Relaxed structures: Fm-3m NaBr(100) on R-3m KNdTe2(10-14)

5 cells of NaBr(100) on 2 of KNdTe2(10-14), with [031] along [1-210]; the film is strained by +4.1% and −1.3% in the plane and −0.3% along its normal. The learned potential PET-MAD placed the film on the substrate, for up to three pairs of terminations. DFT then relaxed up to 6 Å on each side of the interface, with the rest of the substrate held and the rest of the film rigid, and the same atoms of each slab alone.

The interface (35 Br, 14 K, 35 Na, 14 Nd and 28 Te atoms), relaxed in r2SCAN+rVV10:
126
Lattice="9.1912 0 0 0 9.6962 0 0 0 56" pbc="T T F"
Te 2.303 8.787 7.297
Te 6.899 8.787 7.297
K 0.006 6.153 7.466
K 4.601 6.153 7.466
Te 2.299 3.461 7.624
Te 6.895 3.461 7.624
Nd 0.003 1.187 7.708
Nd 4.599 1.187 7.708
Te 4.595 1.319 10.838
Te 9.19 1.319 10.838
K 2.298 8.402 10.85
K 6.894 8.402 10.85
Nd 2.298 3.588 10.86
Nd 6.893 3.588 10.86
Te 4.591 5.808 10.991
Te 9.187 5.808 10.991
Te 2.298 3.623 14.116
Te 6.893 3.623 14.116
K 0 0.984 14.256
K 4.596 0.984 14.256
Nd 0 5.832 14.256
Nd 4.596 5.832 14.256
Te 2.298 8.041 14.397
Te 6.893 8.041 14.397
Te 0 5.801 17.447
Te 4.596 5.801 17.447
K 2.298 3.162 17.587
K 6.893 3.162 17.587
Nd 2.298 8.01 17.587
Nd 6.893 8.01 17.587
Te 0 0.523 17.728
Te 4.596 0.523 17.728
Te 2.298 7.979 20.778
Te 6.893 7.979 20.778
Nd 0 0.492 20.918
Nd 4.596 0.492 20.918
K 0 5.34 20.918
K 4.596 5.34 20.918
Te 2.298 2.701 21.059
Te 6.893 2.701 21.059
Te 4.594 0.528 24.134
Te 9.188 0.52 24.12
K 6.871 7.596 24.235
Nd 2.298 2.72 24.272
Nd 6.892 2.714 24.272
Te 4.598 4.925 24.337
Te 9.179 4.955 24.341
K 2.307 7.59 24.283
Te 2.273 2.831 27.439
Nd 9.15 5.111 27.437
Te 6.929 2.835 27.49
Nd 4.583 5.003 27.466
K 9.142 0.18 27.62
Te 6.801 7.199 27.643
K 4.578 0.119 27.696
Te 2.28 7.119 27.752
Br 4.886 4.489 30.653
Na 6.02 7.336 30.809
Br 6.816 0.465 30.929
Na 7.664 3.26 30.893
Na 2.318 5.723 30.905
Br 8.723 6.056 30.869
Na 3.966 1.656 31.135
Br 1.181 2.303 31.098
Br 3.28 8.511 31.151
Na 0.445 9.162 31.217
Na 6.808 0.495 33.903
Na 1.267 2.473 33.946
Br 7.676 3.41 33.9
Na 4.978 4.453 33.932
Br 2.251 5.39 33.885
Na 8.666 6.246 33.908
Br 5.944 7.271 33.873
Br 4.079 1.579 33.985
Na 3.195 8.314 33.992
Br 0.367 9.17 34.014
Br 6.82 0.518 36.877
Na 4.063 1.488 36.877
Br 1.305 2.458 36.877
Na 7.739 3.427 36.877
Br 4.982 4.397 36.877
Na 2.224 5.367 36.877
Br 8.658 6.336 36.877
Na 5.901 7.306 36.877
Br 3.144 8.275 36.877
Na 0.386 9.245 36.877
Na 6.82 0.518 39.813
Br 4.063 1.488 39.813
Na 1.305 2.458 39.813
Br 7.739 3.427 39.813
Na 4.982 4.397 39.813
Br 2.224 5.367 39.813
Na 8.658 6.336 39.813
Br 5.901 7.306 39.813
Na 3.144 8.275 39.813
Br 0.386 9.245 39.813
Br 6.82 0.518 42.75
Na 4.063 1.488 42.75
Br 1.305 2.458 42.75
Na 7.739 3.427 42.75
Br 4.982 4.397 42.75
Na 2.224 5.367 42.75
Br 8.658 6.336 42.75
Na 5.901 7.306 42.75
Br 3.144 8.275 42.75
Na 0.386 9.245 42.75
Na 6.833 0.522 45.708
Br 4.065 1.482 45.672
Na 1.318 2.461 45.708
Br 7.741 3.421 45.672
Na 4.994 4.401 45.708
Br 2.227 5.36 45.672
Na 8.671 6.34 45.708
Br 5.903 7.299 45.672
Na 3.156 8.279 45.708
Br 0.389 9.239 45.672
Na 4.068 1.485 48.557
Na 7.745 3.424 48.557
Na 2.23 5.363 48.557
Na 5.907 7.303 48.557
Na 0.392 9.242 48.557
Br 6.824 0.511 48.684
Br 1.309 2.45 48.684
Br 4.985 4.389 48.684
Br 8.662 6.329 48.684
Br 3.147 8.268 48.684

The strained slab of Fm-3m NaBr(100) alone (35 Br and 35 Na atoms), relaxed in r2SCAN+rVV10:
70
Lattice="9.1912 0 0 0 9.6962 0 0 0 32" pbc="T T F"
Br 6.81 0.528 7.129
Br 1.295 2.463 7.132
Br 4.974 4.402 7.13
Br 8.648 6.343 7.13
Br 3.134 8.271 7.13
Na 4.059 1.504 7.259
Na 7.734 3.444 7.258
Na 2.219 5.399 7.259
Na 5.897 7.321 7.256
Na 0.377 9.259 7.258
Na 6.813 0.528 10.103
Br 4.051 1.496 10.139
Na 1.296 2.464 10.099
Br 7.728 3.436 10.14
Na 4.975 4.411 10.094
Br 2.214 5.378 10.141
Na 8.652 6.347 10.1
Br 5.896 7.316 10.138
Na 3.137 8.281 10.103
Br 0.377 9.252 10.139
Br 6.808 0.532 13.064
Na 4.05 1.502 13.064
Br 1.293 2.471 13.064
Na 7.727 3.441 13.064
Br 4.969 4.411 13.064
Na 2.212 5.38 13.064
Br 8.646 6.35 13.064
Na 5.888 7.319 13.064
Br 3.131 8.289 13.064
Na 0.374 9.259 13.064
Na 6.808 0.532 16
Br 4.05 1.502 16
Na 1.293 2.471 16
Br 7.727 3.441 16
Na 4.969 4.411 16
Br 2.212 5.38 16
Na 8.646 6.35 16
Br 5.888 7.319 16
Na 3.131 8.289 16
Br 0.374 9.259 16
Br 6.808 0.532 18.936
Na 4.05 1.502 18.936
Br 1.293 2.471 18.936
Na 7.727 3.441 18.936
Br 4.969 4.411 18.936
Na 2.212 5.38 18.936
Br 8.646 6.35 18.936
Na 5.888 7.319 18.936
Br 3.131 8.289 18.936
Na 0.374 9.259 18.936
Na 6.82 0.536 21.894
Br 4.052 1.495 21.859
Na 1.305 2.475 21.894
Br 7.729 3.434 21.859
Na 4.982 4.414 21.894
Br 2.214 5.374 21.859
Na 8.658 6.354 21.894
Br 5.891 7.313 21.859
Na 3.144 8.293 21.894
Br 0.376 9.252 21.859
Na 4.056 1.498 24.744
Na 7.732 3.438 24.744
Na 2.218 5.377 24.744
Na 5.894 7.316 24.744
Na 0.379 9.255 24.744
Br 6.811 0.524 24.871
Br 1.296 2.464 24.871
Br 4.973 4.403 24.871
Br 8.649 6.342 24.871
Br 3.135 8.281 24.871
